Computed properties of Na2HgSiTe4 (I-42m)

Na2HgSiTe4 was modelled from Li2HgSiSe4 (I-42m; itself a constructed crystal) by replacing Li by Na, then replacing Se by Te.

How was it computed?
The geometry is from HSE06 (our DFT code, 420 eV cutoff) under symmetry constraints. Values from r2SCAN (our DFT code) and the machine-learned potential MACE-MPA-0 follow a separate relaxation.

Computing times, on virtual CPUs of a shared AMD EPYC server
Method | k-points | One run
HSE06 (our DFT code) | 6×6×6 | 56 s on 8 CPUs
r2SCAN (our DFT code) | 6×6×6 | 2 min on 1 CPU
MS2 (VASP) | 6×6×6 | not given
HISS (our DFT code) | 3×3×3 | 62 s on 2 CPUs
MACE-MPA-0 | n/a | under 1 s on 1 CPU
One run is the wall time to compute the 8-atom cell from scratch, at fixed geometry with those k-points, plus any analysis of its bands, orbitals and charges, which differs between methods. Semilocal runs correct the energies, forces and stresses of HISS (our DFT code) for a coarse k-mesh, and a single run's time leaves them out.

Spin-orbit coupling is left out of the properties listed below, though the crystal holds Hg and Te.

Where are the atoms?
{"space_group": "I-42m (No. 121)", "abc_angstrom": [6.248, 6.248, 14.586], "angles": [90, 90, 90], "sites": [["Na", "4d", 0, 0.5, 0.25], ["Si", "2b", 0, 0, 0.5], ["Te", "8i", 0.2756, 0.2756, 0.1057], ["Hg", "2a", 0, 0, 0]]}

What is known of its stability?
At 0 K, HSE06 finds no imaginary vibration at the zone centre, though PBEsol in our DFT code finds almost no stiffness against one strain.

What does the calculation predict?
Property | HSE06 | r2SCAN | MACE-MPA-0
Band gap (eV) | 1.06 | 0.61 | n/a
Formation energy (eV/atom) | −0.491 | −0.484 | −0.408
Volume per atom (Å³) | 35.59 | 35.59 | 37.28
Bulk modulus (GPa) | n/a | n/a | 22
Harmonic-mean electron mass (m_e) | n/a | 0.156 | n/a
Harmonic-mean hole mass (m_e) | n/a | 0.88 | n/a

In HSE06 the gap is indirect. vdW-DF3-opt2 typically makes a semiconductor's gap 1.2 eV too narrow. VdW-DF3-opt2 in the program Quantum ESPRESSO disagrees on the band gap, giving 0.19 eV. PBEsol in our DFT code disagrees on the band gap, giving 0.27 eV.